Relaxed structures: Al0.125Ga0.875P/GaAs0.1875P0.8125 on AlP(001)

Each layer is strained to the substrate's lattice, and an alloy is one quasirandom cell.

A superlattice of the two layers (Al4As5Ga44P43), relaxed in r2SCAN:
96
Lattice="7.7259 0 0 0 7.7259 0 0 0 32.7158" pbc="T T T"
Ga 3.874 3.868 0.668
Ga 7.715 3.904 0.702
Al 0.001 7.678 0.694
Ga 3.861 7.721 0.655
P 1.941 3.871 2.029
P 5.786 3.871 2.049
P 1.941 7.717 2.03
P 5.785 7.716 2.03
Ga 1.935 1.933 3.379
Al 5.793 1.927 3.384
Ga 1.945 5.793 3.395
Ga 5.783 5.796 3.4
P 0.002 1.93 4.734
P 3.863 1.931 4.739
P 0.003 5.795 4.738
P 3.862 5.795 4.759
Ga 0.004 0 6.093
Ga 3.861 0.004 6.1
Ga 0.003 3.862 6.092
Ga 3.861 3.859 6.099
P 5.796 0.002 7.448
P 1.931 3.862 7.448
P 5.795 3.862 7.447
P 1.931 0 7.45
Ga 1.932 1.932 8.801
Ga 5.795 1.933 8.802
Ga 1.932 5.794 8.799
Ga 5.795 5.793 8.8
P 0.002 1.93 10.155
P 3.862 1.931 10.155
P 0.003 5.796 10.154
P 3.861 5.796 10.154
Al 0 0 11.51
Ga 3.862 -0.001 11.513
Ga 0.005 3.864 11.502
Ga 3.859 3.865 11.505
P 5.796 3.86 12.847
P 1.93 0.003 12.868
P 5.796 0.001 12.868
P 1.93 3.862 12.866
Ga 1.933 1.932 14.229
Al 5.793 1.941 14.215
Ga 1.928 5.795 14.219
Ga 5.798 5.781 14.205
P 3.869 1.942 15.577
P 7.72 1.941 15.577
P 3.87 5.786 15.554
P 7.72 5.787 15.574
Ga 7.684 0 16.916
Ga 0.003 3.865 16.95
Ga 3.859 3.877 16.934
Ga 3.902 7.714 16.899
P 1.94 3.875 18.308
P 5.786 3.874 18.286
As 1.939 7.715 18.308
P 5.784 7.717 18.304
Ga 5.751 1.945 19.629
Ga 1.976 1.974 19.683
Ga 1.933 5.753 19.726
Ga 5.791 5.782 19.671
P 3.881 1.948 21.054
As 7.71 1.946 21.051
P 3.878 5.779 21.056
P 7.709 5.777 21.055
Ga 3.906 0 22.388
Ga 3.873 3.865 22.436
Ga 7.681 7.684 22.424
Ga 7.717 3.903 22.473
P 1.939 3.87 23.807
P 5.787 3.869 23.807
As 1.938 7.721 23.806
P 5.786 7.72 23.806
Ga 5.794 1.941 25.155
Ga 1.931 1.975 25.203
Ga 1.938 5.753 25.211
Ga 5.787 5.785 25.163
P 3.878 1.946 26.535
P 7.709 1.947 26.536
P 3.878 5.779 26.534
P 7.71 5.78 26.536
Ga 7.683 0.001 27.868
Ga 3.876 3.87 27.907
Ga 7.712 3.863 27.918
Ga 3.904 7.718 27.858
P 1.939 3.871 29.257
P 5.786 3.87 29.278
As 1.937 7.719 29.261
P 5.786 7.718 29.261
Ga 5.751 1.931 30.606
Ga 1.976 1.977 30.639
Ga 5.792 5.794 30.643
Ga 1.934 5.749 30.673
P 3.871 1.939 32.02
As 7.719 1.932 32.02
P 3.869 5.787 32.015
P 7.72 5.787 32.014
